Relaxed crystal structures

Ca2LuTaO6 (P21/c), relaxed in r2SCANh:
{"group": "P2_1/n", "cell": {"a": 5.549, "b": 5.755, "c": 7.977, "beta": 89.94}, "sites": [["Ca", "4e", 0.9858, 0.0531, 0.2523], ["Lu", "2b", 0.5, 0, 0], ["Ta", "2c", 0, 0.5, 0], ["O", "4e", 0.108, 0.4571, 0.2361], ["O", "4e", 0.7107, 0.3124, 0.0534], ["O", "4e", 0.1829, 0.2138, 0.9386]]}

Ba2CaWO6 (C2/m), relaxed in r2SCANh:
{"group": "C2/m", "cell": {"a": 10.262, "b": 5.922, "c": 5.95, "beta": 125.34}, "sites": [["Ba", "4i", 0.2497, 0, 0.7489], ["Ca", "2a", 0, 0, 0], ["W", "2d", 0, 0.5, 0.5], ["O", "4i", 0.2724, 0, 0.235], ["O", "8j", 0.0192, 0.2712, 0.2923]]}

CaCdHf2O6 (Pmn21), relaxed in r2SCANh:
{"group": "Pmn2_1", "cell": {"a": 7.956, "b": 5.698, "c": 5.517}, "sites": [["Ca", "2a", 0, 0.8046, 0.487], ["Cd", "2a", 0, 0.2902, 0.0106], ["Hf", "4b", 0.2498, 0.744, -0.0005], ["O", "2a", 0, 0.2104, 0.6113], ["O", "2a", 0, 0.7036, 0.8955], ["O", "4b", 0.3063, 0.9478, 0.6943], ["O", "4b", 0.3081, 0.4473, 0.8055]]}

CaLu2HfO6 (P21), relaxed in r2SCANh:
{"group": "P2_1", "cell": {"a": 5.516, "b": 5.765, "c": 8.074, "beta": 90.24}, "sites": [["Ca", "2a", 0.7485, 0.055, 0.0031], ["Lu", "2a", 0.7691, 0.9467, 0.4952], ["Lu", "2a", 0.2541, 0.0066, 0.7508], ["Hf", "2a", 0.7387, 0.5095, 0.7482], ["O", "2a", 0.8514, 0.4533, 0.9888], ["O", "2a", 0.6062, 0.5766, 0.5043], ["O", "2a", 0.4165, 0.3469, 0.7862], ["O", "2a", 0.0421, 0.7023, 0.6699], ["O", "2a", 0.9318, 0.2142, 0.6678], ["O", "2a", 0.5853, 0.8249, 0.8042]]}

CaLu2HfO6 (Pc), relaxed in r2SCANh:
{"group": "Pn", "cell": {"a": 5.523, "b": 5.791, "c": 8.038, "beta": 89.98}, "sites": [["Ca", "2a", 0.987, 0.7953, 0.25], ["Lu", "2a", 0.0245, 0.6826, 0.7486], ["Lu", "2a", 0.4999, 0.7561, 0.0004], ["Hf", "2a", -0.0011, 0.2456, 0.0008], ["O", "2a", 0.1453, 0.197, 0.242], ["O", "2a", 0.8813, 0.3153, 0.7593], ["O", "2a", 0.6838, 0.0732, 0.0699], ["O", "2a", 0.2854, 0.4508, 0.9347], ["O", "2a", 0.162, 0.9357, 0.9313], ["O", "2a", 0.7969, 0.5317, 0.0765]]}

CaYbHf2O6 (Pmn21), relaxed in r2SCANh:
{"group": "Pmn2_1", "cell": {"a": 7.964, "b": 5.739, "c": 5.552}, "sites": [["Ca", "2a", 0, 0.8019, 0.487], ["Yb", "2a", 0, 0.3032, 0.0161], ["Hf", "4b", 0.2499, 0.7498, 0.0007], ["O", "2a", 0, 0.2112, 0.605], ["O", "2a", 0, 0.7137, 0.895], ["O", "4b", 0.3051, 0.9523, 0.6999], ["O", "4b", 0.3061, 0.4522, 0.801]]}

CaPbO3 (Pnma), relaxed in r2SCANh:
{"group": "Pnma", "cell": {"a": 5.88, "b": 8.14, "c": 5.642}, "sites": [["Ca", "4c", 0.0601, 0.25, 0.4825], ["Pb", "4a", 0, 0, 0], ["O", "4c", 0.4424, 0.25, 0.6244], ["O", "8d", 0.1957, 0.5656, 0.691]]}

CaHgHf2O6 (Pmn21), relaxed in r2SCANh:
{"group": "Pmn2_1", "cell": {"a": 7.994, "b": 5.74, "c": 5.568}, "sites": [["Ca", "2a", 0, 0.8111, 0.487], ["Hg", "2a", 0, 0.2405, -0.0036], ["Hf", "4b", 0.247, 0.7334, 0.0002], ["O", "2a", 0, 0.2174, 0.6012], ["O", "2a", 0, 0.7192, 0.8968], ["O", "4b", 0.3013, 0.9574, 0.7108], ["O", "4b", 0.3052, 0.4418, 0.8134]]}

CaLu2HfO6 (P21), relaxed in r2SCANh:
{"group": "P2_1", "cell": {"a": 6.356, "b": 7.623, "c": 5.376, "beta": 107.42}, "sites": [["Ca", "2a", 0.8774, 0.25, 0.5203], ["Lu", "2a", 0.3794, 0.2479, 0.5088], ["Lu", "2a", 0.7558, 0.0028, 0.0107], ["Hf", "2a", 0.2509, -0.0023, -0.0083], ["O", "2a", 0.6937, 0.2566, 0.8235], ["O", "2a", 0.2161, 0.2428, 0.8121], ["O", "2a", 0.0913, 0.0708, 0.261], ["O", "2a", 0.5519, 0.0649, 0.2759], ["O", "2a", 0.0605, 0.4327, 0.2658], ["O", "2a", 0.5665, 0.4352, 0.2692]]}

Ca3Lu2Ge3O12 (Ia-3d), relaxed in r2SCANh:
{"group": "Ia-3d", "cell": {"a": 12.7}, "sites": [["Ca", "24c", 0.125, 0, 0.25], ["Lu", "16a", 0, 0, 0], ["Ge", "24d", 0.375, 0, 0.25], ["O", "96h", 0.964, 0.0553, 0.1594]]}

CaLu2HfO6 (P-1), relaxed in r2SCANh:
{"group": "P-1", "cell": {"a": 5.517, "b": 5.787, "c": 8.041, "alpha": 90.23, "beta": 89.98, "gamma": 90.47}, "sites": [["Ca", "2i", 0.9854, 0.0545, 0.2529], ["Lu", "2i", 0.525, 0.5622, 0.2493], ["Lu", "1d", 0.5, 0, 0], ["Lu", "1g", 0, 0.5, 0.5], ["Hf", "1c", 0, 0.5, 0], ["Hf", "1f", 0.5, 0, 0.5], ["O", "2i", 0.1446, 0.4495, 0.2409], ["O", "2i", 0.3782, 0.9283, 0.2584], ["O", "2i", 0.6922, 0.3185, 0.0698], ["O", "2i", 0.795, 0.805, 0.4341], ["O", "2i", 0.1927, 0.2124, 0.9243], ["O", "2i", 0.3262, 0.6927, 0.5734]]}
